Relaxed point defects in Ca3TlN (Pm-3m)

Each is one defect in a periodic cell, named by the atoms that it adds and removes. Nearby atoms may have rearranged, and its site needn't be the most stable one. Unless it was free, the lattice is the bulk crystal's, which may come from another functional.

One N vacancy (Ca30N9Tl10), relaxed in r2SCAN:
49
Lattice="-4.9153 0 -9.8307 0 -9.8307 -9.8307 -9.8307 0 4.9153" pbc="T T T"
Tl -4.865 -9.792 -14.796
Tl -14.698 -9.791 -14.691
Tl -9.891 -9.785 -14.692
Ca -7.373 -7.373 -14.746
Ca -9.616 -7.372 -12.278
N -7.347 -7.368 -12.29
Ca -4.92 -7.376 -12.258
N -2.452 -7.374 -12.268
Ca -7.322 -4.896 -12.278
Tl -9.879 -9.784 -9.882
Tl -14.686 -4.961 -9.884
Tl -9.878 -4.955 -9.886
Ca -7.339 -7.376 -9.817
Ca -2.492 -7.37 -9.844
Tl -4.92 -4.904 -9.831
Ca -7.373 -2.458 -9.831
Ca -12.299 -7.375 -9.621
Ca -9.831 -7.373 -7.373
N -7.379 -7.372 -7.393
Ca -4.91 -7.37 -7.403
N -2.484 -7.378 -7.371
Ca -0.215 -7.374 -7.383
Ca -7.392 -4.894 -7.41
Ca -2.502 -4.909 -7.37
N -12.288 -2.458 -7.373
Ca -9.842 -2.465 -7.375
N -7.395 -2.458 -7.373
Ca -4.954 -2.493 -7.366
N -2.467 -2.492 -7.364
Ca -7.424 -0.019 -7.384
Ca -12.291 -4.895 -7.347
Ca -7.362 -7.371 -5.125
Tl -9.783 -4.962 -4.864
Tl -4.966 -4.954 -4.866
Ca -12.293 -2.492 -4.93
Ca -2.449 -2.502 -4.89
Ca -7.382 -2.414 -4.94
Ca -7.354 -4.692 -2.466
Ca -9.831 -2.458 -2.458
N -2.436 -2.457 -2.457
N -7.363 -2.423 -2.467
Ca -4.877 -2.422 -2.465
Ca -7.329 -0.006 -2.46
Ca -12.307 -0.223 -2.449
Ca -2.439 -0.021 -2.421
Ca -7.368 -2.423 0.014
Tl -4.911 -0.011 0
Ca -7.37 -0.021 2.431
Ca -9.819 -2.45 2.459
